Orthorhombic Ga5N3SeS2 from first principles

Ga5N3SeS2 was built from Ga5P3Se3 (Pmm2; itself a constructed crystal) by replacing P by N, then replacing 66.7% of the Se by S in an ordered pattern.

VASP relaxed the cell in r2SCAN, with PBE PAW potentials (N, S, Ga_d, Se), a 520 eV cutoff, Gaussian smearing of 0.1 eV. A copy was also relaxed with PBEsol (VASP) and the machine-learned potential PET-OMAD-S.

Computing times, on virtual CPUs of a shared Intel Xeon server
Method | k-points | One run
r2SCAN (VASP) | 9×3×6 | 4.2 min on 2 CPUs
PBEsol (VASP) | 9×3×6 | 4.4 min on 1 CPU
HSE06 (VASP) | 10×4×6 | 74 min on 16 CPUs
PET-OMAD-S | n/a | under 1 s on 1 CPU
One run is the wall time to compute the 11-atom cell from scratch, at fixed geometry with those k-points, plus any analysis of its bands, orbitals and charges, which differs between methods. HSE06 (VASP) takes its exact exchange from every second k-point along each axis.

The formation energy's elemental references include the S8 molecule. Optical values are for the mean permittivity over polarisations, from direct transitions, broadened by 0.1 eV or more, and lack excitons, local fields and phonons. They have a k-mesh of their own (16×6×12), which can leave them a few per cent off. In tests on transparent crystals, the index at 589 nm was typically 11% too high in PBEsol and 6% too high in r2SCAN. In tests on known crystals, the index and extinction at 193 nm were typically 0.1 off, and at times 0.6.

The crystal is orthorhombic, Pmm2 (No. 25), with a = 3.385 Å, b = 10.544 Å, c = 4.789 Å. Its sites are N 1c (1/2, 0, 0.738), 2g (0, 0.1459, 0.242); Ga 1a (0, 0, 0.974), 2g (0, 0.3111, 0.042), 2h (1/2, 0.1412, 0.470); Se 1b (0, 1/2, 0.304); S 2h (1/2, 0.3220, 0.728).

Formation energy (eV/atom): r2SCAN gives −0.580, PBEsol gives −0.516, PET-OMAD-S gives −0.526
Volume per atom (Å³): r2SCAN gives 15.54, PBEsol gives 15.30, PET-OMAD-S gives 15.29
Reflectance at 589 nm (%): r2SCAN gives 21.0, PBEsol gives 24.3
Refractive index at 589 nm: r2SCAN gives 2.68, PBEsol gives 2.92
Extinction coefficient at 193 nm: r2SCAN gives 1.83, PBEsol gives 2.15
Bulk modulus (GPa): PET-OMAD-S gives 98

It has no band gap in r2SCAN. It has none in HSE06 either.

At 0 K, PET-OMAD-S finds no imaginary vibration in a supercell of 44 atoms. Its r2SCAN energy of mixing from Ga5N3Se3 and Ga5N3S3 in the Pmm2 structure is −11 meV/atom.